Relaxed point defects in GeSi3 (P-4m2)

Each is one defect in a periodic cell, named by the atoms that it adds and removes. Nearby atoms may have rearranged, and its site needn't be the most stable one. Unless it was free, the lattice is the bulk crystal's, which may come from another functional.

One interstitial Ge atom (Ge13Si36, charge -2), loosely relaxed in r2SCAN:
49
Lattice="-3.8848 -7.7696 -5.4928 3.8848 -7.7696 5.4928 -7.7696 3.8848 5.4928" pbc="T T T"
Si -1.959 -9.77 -2.699
Si -5.872 -5.791 -2.716
Si -1.913 -5.64 -2.635
Si -2.011 -7.726 -1.527
Si -1.951 -11.725 -1.416
Si -5.839 -7.751 -1.413
Si -5.842 -3.851 -1.402
Si -1.894 -3.768 -1.34
Ge -0.085 -7.779 -0.051
Ge -3.881 -7.764 -0.023
Ge -7.781 -7.737 -0.002
Ge -3.887 -3.867 -0.001
Ge -7.781 -3.821 0.041
Ge 0.016 -3.906 0.064
Ge -10.621 -3.739 1.14
Si -0.072 -9.75 1.28
Si -3.899 -9.704 1.372
Si -0.041 -5.882 1.375
Si -7.813 -5.811 1.408
Si -3.908 -5.823 1.39
Si -7.807 -1.862 1.441
Si -3.917 -1.93 1.401
Si -0.027 -1.996 1.512
Si -0.008 -13.379 1.589
Si 1.853 -9.746 2.643
Si -5.836 -9.66 2.715
Si -1.952 -9.712 2.71
Si -5.851 -5.8 2.743
Si -1.958 -5.828 2.738
Si 1.903 -5.83 2.705
Si -5.848 -1.889 2.759
Si -1.98 -1.94 2.772
Si 1.829 -7.793 3.936
Si -5.776 -11.598 4.015
Si -1.944 -7.777 4.06
Si -5.829 -7.749 4.07
Si -5.865 -3.852 4.078
Si -1.97 -3.891 4.081
Si -5.843 0.049 4.089
Ge -7.788 -7.809 5.447
Ge 0.01 -7.777 5.46
Ge -3.878 -7.749 5.48
Ge -3.914 -3.876 5.495
Ge -0.01 -3.903 5.488
Si 0.005 -5.865 6.858
Si -3.905 -5.814 6.896
Si -3.908 -1.921 6.878
Si -1.919 -5.805 8.206
Ge -3.937 -4.929 10.061

One interstitial Ge atom (Ge13Si36, charge -1, atomic moments summing to 0.4 μB), loosely relaxed in r2SCAN:
49
Lattice="-3.8848 -7.7696 -5.4928 3.8848 -7.7696 5.4928 -7.7696 3.8848 5.4928" pbc="T T T"
Si -1.922 -9.72 -2.692
Si -5.857 -5.824 -2.692
Si -1.92 -5.807 -2.687
Si -1.907 -11.662 -1.385
Si -5.839 -7.764 -1.37
Si -1.926 -7.757 -1.396
Si -5.858 -3.874 -1.369
Si -1.933 -3.885 -1.36
Ge -3.861 -11.652 0.012
Ge -0.003 -7.775 0.025
Ge -3.865 -7.745 -0.006
Ge -3.89 -3.881 0.025
Ge 0.005 -11.55 0.073
Ge -0.009 -4.003 0.095
Ge -7.798 -3.869 0.053
Si -3.857 -9.683 1.377
Si -0.001 -9.656 1.434
Si 0.006 -5.907 1.446
Si -7.777 -5.83 1.425
Si -3.876 -5.826 1.422
Si -7.78 -1.924 1.431
Si -3.882 -1.948 1.432
Si 0.006 -13.468 1.556
Si -0.006 -2.076 1.558
Si -5.798 -9.67 2.731
Si -1.945 -9.706 2.766
Si 1.942 -9.739 2.764
Si -5.823 -5.819 2.769
Si -1.937 -5.844 2.781
Si -1.967 -1.958 2.818
Si -5.83 -1.938 2.777
Si -5.777 -11.623 4.037
Si -1.941 -7.781 4.122
Si 1.892 -7.8 4.063
Si -5.839 -7.745 4.113
Si -5.831 -3.883 4.106
Si -1.945 -3.907 4.129
Si -5.853 -0.002 4.121
Ge -7.797 -10.373 4.863
Ge -7.787 2.582 4.852
Ge -3.887 -7.761 5.515
Ge 0.018 -7.785 5.528
Ge -3.889 -3.897 5.514
Ge -3.901 -0.003 5.518
Si -3.888 -5.828 6.911
Si 0.011 -5.836 6.892
Si -3.877 -1.943 6.899
Si -1.935 -5.832 8.247
Si -5.805 -1.948 8.258

One interstitial Ge atom (Ge13Si36, charge +1, atomic moments summing to 0.3 μB), relaxed in r2SCAN:
49
Lattice="-3.8848 -7.7696 -5.4928 3.8848 -7.7696 5.4928 -7.7696 3.8848 5.4928" pbc="T T T"
Ge -3.876 -7.797 -2.765
Si -5.868 -5.8 -2.746
Si -1.953 -11.66 -1.407
Si -5.937 -7.789 -1.352
Si -1.86 -7.758 -1.351
Si -5.822 -3.871 -1.403
Si -1.948 -3.871 -1.43
Ge -7.76 -3.88 0.002
Ge -3.871 -3.892 -0.021
Ge -3.902 -7.778 0.087
Si 0.005 -13.495 1.327
Si -0.007 -2.07 1.325
Si -3.889 -9.753 1.422
Si 0.007 -9.703 1.421
Si -7.758 -5.808 1.402
Si -3.887 -5.792 1.415
Si 0.004 -5.806 1.44
Si -3.898 -1.971 1.377
Si -7.742 -1.93 1.376
Si -9.678 -5.851 2.744
Si -5.815 -1.958 2.736
Si -1.981 -2.008 2.743
Si -9.667 -1.898 2.724
Si -5.833 -9.708 2.754
Si -1.939 -9.709 2.752
Si -5.823 -5.806 2.754
Si -1.943 -5.826 2.756
Si 1.94 -5.829 2.781
Si -5.812 -0.011 4.044
Si -5.791 -11.658 4.065
Si -5.801 -7.757 4.065
Si -1.938 -7.77 4.08
Si 1.911 -7.772 4.079
Si -5.813 -3.877 4.089
Si -1.956 -3.909 4.104
Ge -7.758 -7.657 5.431
Ge -7.755 -0.104 5.411
Ge -3.874 -7.759 5.487
Ge -0.006 -7.785 5.502
Ge -3.892 -3.88 5.513
Ge -0.002 -3.892 5.488
Ge -7.704 -3.865 5.562
Ge -3.971 -0.008 5.574
Si -3.882 -5.829 6.89
Si -0.015 -5.833 6.869
Si -3.902 -1.967 6.93
Si -5.81 -5.824 8.243
Si -1.939 -5.829 8.23
Ge -3.876 -3.881 10.913

One interstitial Ge atom (Ge25Si72, charge +2), relaxed in r2SCAN:
97
Lattice="7.7696 0 -10.9855 3.8848 11.6544 -5.4928 7.7696 3.8848 10.9855" pbc="T T T"
Ge 11.647 11.655 -13.719
Si 9.707 7.736 -12.367
Si 9.596 11.653 -12.306
Si 13.694 11.651 -12.309
Ge 11.65 7.758 -10.979
Ge 11.645 11.65 -10.884
Si 7.762 2.054 -9.652
Si 11.652 5.825 -9.572
Si 7.769 5.856 -9.57
Si 7.762 9.689 -9.556
Si 15.535 13.623 -9.56
Si 11.651 9.673 -9.542
Si 9.751 1.989 -8.239
Si 9.71 5.829 -8.241
Si 9.7 9.704 -8.222
Si 13.6 9.7 -8.221
Si 13.599 13.596 -8.22
Si 5.821 3.912 -6.87
Si 9.706 3.91 -6.872
Si 5.841 7.759 -6.907
Si 9.707 7.765 -6.887
Si 13.59 7.759 -6.883
Si 5.862 11.652 -6.922
Si 9.712 11.653 -6.888
Si 13.583 11.651 -6.889
Ge 7.765 3.895 -5.483
Ge 11.656 3.889 -5.486
Ge 7.767 7.757 -5.493
Ge 11.647 7.767 -5.491
Ge 15.526 11.643 -5.494
Ge 7.772 11.651 -5.492
Ge 11.647 11.652 -5.489
Si 3.882 9.604 -4.161
Si 3.876 1.966 -4.057
Si 7.768 1.983 -4.054
Si 3.884 5.806 -4.075
Si 7.767 5.835 -4.076
Si 11.642 5.835 -4.086
Si 7.795 9.709 -4.103
Si 11.646 9.714 -4.093
Si 15.528 9.708 -4.089
Si 11.645 13.596 -4.089
Si 15.506 13.594 -4.102
Si 13.586 5.831 -2.754
Si 13.585 9.718 -2.756
Si 5.818 1.938 -2.731
Si 5.826 5.812 -2.743
Si 9.708 5.822 -2.742
Si 5.872 9.652 -2.744
Si 9.716 9.704 -2.743
Si 17.43 13.538 -2.745
Si 9.715 13.593 -2.737
Si 13.58 13.591 -2.742
Si 1.96 3.89 -1.415
Si 5.826 3.882 -1.389
Si 9.7 3.89 -1.392
Si 13.554 3.89 -1.42
Si 5.827 7.736 -1.375
Si 9.7 7.766 -1.402
Si 13.561 7.779 -1.422
Si 9.736 11.65 -1.407
Si 13.591 11.653 -1.401
Ge 15.528 7.872 -0.08
Ge 3.882 3.889 0.002
Ge 7.764 3.881 0.009
Ge 11.639 3.882 0.003
Ge 7.772 7.756 0.009
Ge 11.64 7.774 -0.004
Ge 11.663 11.65 0.006
Ge 15.523 11.661 -0.002
Ge 7.87 11.647 0.079
Si 3.906 1.946 1.392
Si 7.759 5.82 1.414
Si 11.618 5.832 1.391
Si 7.769 9.684 1.429
Si 11.646 9.712 1.404
Si 11.646 13.597 1.402
Si 13.592 9.706 2.732
Si 9.712 13.591 2.748
Si 13.583 13.577 2.742
Si 5.821 5.822 2.753
Si 9.695 5.823 2.754
Si 13.54 5.876 2.752
Si 9.714 9.688 2.752
Si 5.816 3.884 4.095
Si 9.676 3.883 4.085
Si 9.701 7.76 4.103
Si 9.677 11.644 4.074
Ge 11.644 11.55 5.42
Ge 7.749 3.883 5.498
Ge 7.76 7.764 5.497
Ge 11.638 7.756 5.495
Ge 11.543 3.884 5.572
Si 7.758 5.828 6.898
Si 9.696 5.835 8.238
Si 9.706 9.702 8.224
Ge 7.768 3.882 10.897

One interstitial Si atom (Ge12Si37), loosely relaxed in r2SCAN:
49
Lattice="-3.8848 -7.7696 -5.4928 3.8848 -7.7696 5.4928 -7.7696 3.8848 5.4928" pbc="T T T"
Si -1.933 -9.705 -2.708
Si -5.846 -5.83 -2.712
Si -1.94 -5.837 -2.726
Si -1.912 -11.629 -1.369
Si -5.827 -7.766 -1.381
Si -1.924 -7.757 -1.39
Si -5.848 -3.882 -1.379
Si -1.942 -3.922 -1.361
Ge -3.869 -11.639 0.019
Ge -7.773 -7.765 0.017
Ge 0.005 -7.784 0.044
Ge -3.866 -7.742 -0.002
Ge -3.895 -3.89 0.032
Ge 0.009 -11.566 0.08
Ge -0.005 -4.027 0.091
Ge -7.788 -3.873 0.05
Si -3.841 -9.676 1.387
Si -7.776 -5.83 1.425
Si -3.875 -5.829 1.43
Si -3.893 -1.957 1.441
Si -7.776 -1.928 1.428
Si -0.014 -13.537 1.466
Si 0.019 -9.662 1.468
Si 0.028 -5.918 1.474
Si -0.028 -2.082 1.53
Si -5.791 -9.643 2.725
Si -1.937 -9.704 2.776
Si 1.987 -9.739 2.813
Si -5.827 -5.813 2.774
Si -1.933 -5.843 2.783
Si -1.974 -1.958 2.812
Si -5.837 -1.943 2.781
Si -5.759 -11.591 4.012
Si -1.956 -7.776 4.126
Si 1.824 -7.758 4.078
Si -5.84 -7.738 4.119
Si -5.833 -3.882 4.116
Si -1.94 -3.905 4.123
Si -5.845 -0.01 4.126
Si -7.814 -10.441 4.779
Ge -7.8 2.593 4.783
Ge -3.896 -7.76 5.525
Ge -3.882 -3.891 5.509
Ge -0.032 -7.772 5.569
Si -3.878 -5.815 6.91
Si 0.003 -5.813 6.914
Si -3.855 -1.938 6.89
Si -1.944 -5.833 8.261
Si -5.753 -1.915 8.289

One interstitial Si atom (Ge12Si37, charge -2), loosely relaxed in r2SCAN:
49
Lattice="-3.8848 -7.7696 -5.4928 3.8848 -7.7696 5.4928 -7.7696 3.8848 5.4928" pbc="T T T"
Si -1.951 -9.763 -2.7
Si -5.875 -5.784 -2.71
Si -1.92 -5.655 -2.666
Si -2.013 -7.724 -1.545
Si -1.944 -11.724 -1.414
Si -5.844 -7.747 -1.409
Si -5.88 -3.843 -1.394
Si -1.916 -3.788 -1.347
Ge -0.086 -7.785 -0.05
Ge -3.876 -7.757 -0.037
Ge -7.79 -7.742 -0.007
Ge -3.912 -3.874 -0.009
Ge -0.003 -3.873 0.058
Ge -7.828 -3.826 0.053
Si -10.695 -3.782 1.234
Si -0.047 -9.759 1.291
Si -3.885 -9.691 1.362
Si -0.037 -5.866 1.359
Si -7.815 -5.817 1.405
Si -3.908 -5.823 1.387
Si -7.807 -1.855 1.427
Si -3.912 -1.942 1.399
Si -0.031 -1.982 1.55
Si -0.014 -13.437 1.569
Si -5.825 -9.654 2.69
Si -1.943 -9.708 2.708
Si 1.875 -9.744 2.664
Si -5.852 -5.806 2.74
Si -1.954 -5.827 2.729
Si 1.906 -5.828 2.701
Si -5.852 -1.895 2.751
Si -1.99 -1.943 2.789
Si 1.857 -7.789 3.939
Si -5.75 -11.601 3.964
Si -5.823 -7.756 4.065
Si -1.93 -7.77 4.057
Si -5.866 -3.859 4.076
Si -1.973 -3.898 4.085
Si -5.856 0.047 4.089
Ge -7.778 -7.828 5.452
Ge 0.029 -7.784 5.461
Ge -3.868 -7.741 5.468
Ge -3.918 -3.888 5.492
Ge -0.009 -3.892 5.483
Si 0.01 -5.858 6.847
Si -3.897 -5.818 6.894
Si -3.907 -1.93 6.868
Si -1.909 -5.812 8.198
Ge -3.891 -4.812 10.152

One interstitial Si atom (Ge12Si37, charge -1, atomic moments summing to 0.4 μB), loosely relaxed in r2SCAN:
49
Lattice="-3.8848 -7.7696 -5.4928 3.8848 -7.7696 5.4928 -7.7696 3.8848 5.4928" pbc="T T T"
Si -1.921 -9.725 -2.689
Si -5.849 -5.833 -2.708
Si -1.928 -5.817 -2.707
Si -1.903 -11.665 -1.382
Si -5.84 -7.765 -1.372
Si -1.923 -7.757 -1.4
Si -5.861 -3.881 -1.381
Si -1.944 -3.89 -1.371
Ge -3.86 -11.651 0.011
Ge -0.001 -7.785 0.027
Ge -3.863 -7.742 -0.009
Ge -7.806 -3.864 0.045
Ge -3.897 -3.881 0.022
Ge 0.01 -11.582 0.067
Ge -0.018 -4.011 0.086
Si -3.851 -9.68 1.373
Si 0.01 -9.674 1.433
Si 0.018 -5.911 1.446
Si -7.781 -5.825 1.421
Si -3.875 -5.825 1.42
Si -7.775 -1.922 1.428
Si -3.883 -1.946 1.429
Si 0.005 -13.525 1.5
Si -0.013 -2.095 1.571
Si -5.791 -9.659 2.724
Si -1.939 -9.707 2.761
Si 1.949 -9.724 2.78
Si -5.825 -5.815 2.765
Si -1.931 -5.843 2.776
Si -1.974 -1.962 2.823
Si -5.829 -1.932 2.777
Si -5.811 -11.584 4.05
Si -1.934 -7.78 4.118
Si 1.906 -7.772 4.084
Si -5.834 -7.743 4.11
Si -5.83 -3.879 4.105
Si -1.945 -3.911 4.131
Si -5.856 0.007 4.121
Si -7.806 -10.412 4.853
Ge -7.797 2.587 4.873
Ge -3.881 -7.756 5.515
Ge 0.018 -7.774 5.536
Ge -3.888 -3.898 5.515
Ge -3.902 0.001 5.517
Si -3.889 -5.824 6.917
Si 0 -5.827 6.904
Si -3.868 -1.94 6.897
Si -1.946 -5.809 8.265
Si -5.787 -1.945 8.265

One interstitial Si atom (Ge12Si37, charge +1, atomic moments summing to 0.3 μB), loosely relaxed in r2SCAN:
49
Lattice="-3.8848 -7.7696 -5.4928 3.8848 -7.7696 5.4928 -7.7696 3.8848 5.4928" pbc="T T T"
Si -3.859 -7.814 -2.782
Si -5.847 -5.815 -2.746
Si -1.961 -11.651 -1.404
Si -5.89 -7.794 -1.38
Si -1.894 -7.745 -1.375
Si -5.818 -3.878 -1.405
Si -1.941 -3.863 -1.429
Ge -7.758 -3.88 0.002
Ge -3.865 -3.894 -0.021
Ge -3.899 -7.779 0.073
Si 0.017 -13.528 1.355
Si -3.891 -9.75 1.421
Si 0.005 -9.703 1.415
Si -7.768 -5.81 1.4
Si -3.892 -5.796 1.413
Si 0.001 -5.808 1.434
Si -0.022 -2.051 1.35
Si -3.896 -1.974 1.381
Si -7.743 -1.928 1.378
Si -9.697 -5.835 2.747
Si -5.816 -1.956 2.738
Si -1.976 -2.003 2.747
Si -9.67 -1.899 2.73
Si -5.836 -9.706 2.755
Si -1.939 -9.712 2.752
Si -5.832 -5.809 2.754
Si -1.946 -5.826 2.753
Si 1.939 -5.82 2.779
Si -5.802 -0.01 4.048
Si -5.792 -11.657 4.068
Si -5.808 -7.758 4.071
Si -1.938 -7.77 4.079
Si 1.915 -7.765 4.084
Si -5.821 -3.879 4.089
Si -1.966 -3.908 4.103
Ge -7.764 -7.677 5.443
Ge -7.747 -0.089 5.418
Ge -3.875 -7.757 5.486
Ge -0.007 -7.787 5.503
Ge -7.725 -3.866 5.547
Ge -3.899 -3.881 5.515
Ge -0.012 -3.894 5.491
Ge -3.942 -0.005 5.555
Si -3.881 -5.829 6.894
Si -0.006 -5.836 6.872
Si -3.901 -1.96 6.924
Si -5.811 -5.817 8.244
Si -1.934 -5.83 8.232
Ge -3.874 -3.886 10.93

One interstitial Si atom (Ge24Si73, charge +2), relaxed in r2SCAN:
97
Lattice="7.7696 0 -10.9855 3.8848 11.6544 -5.4928 7.7696 3.8848 10.9855" pbc="T T T"
Si 11.653 11.654 -13.727
Si 9.711 7.741 -12.374
Si 9.636 11.652 -12.331
Si 13.662 11.65 -12.334
Ge 11.653 7.755 -10.981
Ge 11.649 11.649 -10.899
Si 7.766 2.019 -9.636
Si 7.773 5.849 -9.576
Si 11.657 5.822 -9.575
Si 7.769 9.69 -9.562
Si 15.536 13.618 -9.567
Si 11.654 9.673 -9.547
Si 9.743 1.976 -8.243
Si 9.712 5.826 -8.246
Si 9.704 9.702 -8.226
Si 13.604 9.7 -8.224
Si 13.602 13.595 -8.225
Si 5.829 3.907 -6.877
Si 9.71 3.906 -6.878
Si 5.842 7.76 -6.907
Si 9.711 7.763 -6.89
Si 13.594 7.759 -6.886
Si 5.865 11.651 -6.924
Si 9.716 11.651 -6.892
Si 13.588 11.652 -6.892
Ge 7.771 3.896 -5.486
Ge 11.66 3.886 -5.491
Ge 7.769 7.758 -5.496
Ge 11.651 7.765 -5.494
Ge 7.776 11.65 -5.495
Ge 15.532 11.643 -5.496
Ge 11.652 11.651 -5.491
Si 3.882 1.965 -4.063
Si 7.771 1.982 -4.06
Si 3.888 5.81 -4.079
Si 7.769 5.836 -4.078
Si 11.644 5.832 -4.09
Si 3.885 9.638 -4.143
Si 7.793 9.709 -4.104
Si 11.648 9.712 -4.096
Si 15.533 9.708 -4.091
Si 11.65 13.596 -4.092
Si 15.514 13.595 -4.103
Si 13.59 5.829 -2.759
Si 13.589 9.716 -2.757
Si 5.822 1.938 -2.734
Si 5.828 5.813 -2.747
Si 9.711 5.821 -2.746
Si 5.863 9.664 -2.747
Si 9.717 9.704 -2.746
Si 9.718 13.592 -2.74
Si 13.585 13.59 -2.743
Si 17.444 13.55 -2.748
Si 1.963 3.887 -1.417
Si 5.83 3.883 -1.392
Si 9.701 3.889 -1.397
Si 13.557 3.889 -1.424
Si 5.829 7.74 -1.38
Si 9.703 7.765 -1.404
Si 13.567 7.775 -1.423
Si 9.732 11.649 -1.409
Si 13.592 11.651 -1.403
Ge 15.531 7.851 -0.074
Ge 3.885 3.886 -0.001
Ge 7.767 3.882 0.005
Ge 11.641 3.881 -0.002
Ge 7.775 7.757 0.007
Ge 11.645 7.773 -0.007
Ge 11.661 11.65 0.003
Ge 15.526 11.658 -0.005
Ge 7.852 11.645 0.062
Si 3.906 1.944 1.391
Si 7.766 5.82 1.411
Si 11.628 5.831 1.388
Si 7.771 9.687 1.423
Si 11.651 9.712 1.402
Si 11.652 13.597 1.4
Si 5.827 5.822 2.749
Si 13.557 5.863 2.747
Si 9.718 9.691 2.748
Si 13.596 9.705 2.73
Si 9.715 13.59 2.742
Si 13.59 13.575 2.738
Si 9.703 5.824 2.752
Si 5.823 3.883 4.091
Si 9.685 3.883 4.083
Si 9.706 7.762 4.099
Si 9.685 11.647 4.073
Ge 11.647 11.57 5.43
Ge 7.755 3.882 5.496
Ge 7.765 7.764 5.494
Ge 11.646 7.758 5.49
Ge 11.566 3.884 5.557
Si 7.763 5.827 6.895
Si 9.702 5.834 8.233
Si 9.71 9.701 8.222
Ge 7.771 3.881 10.9
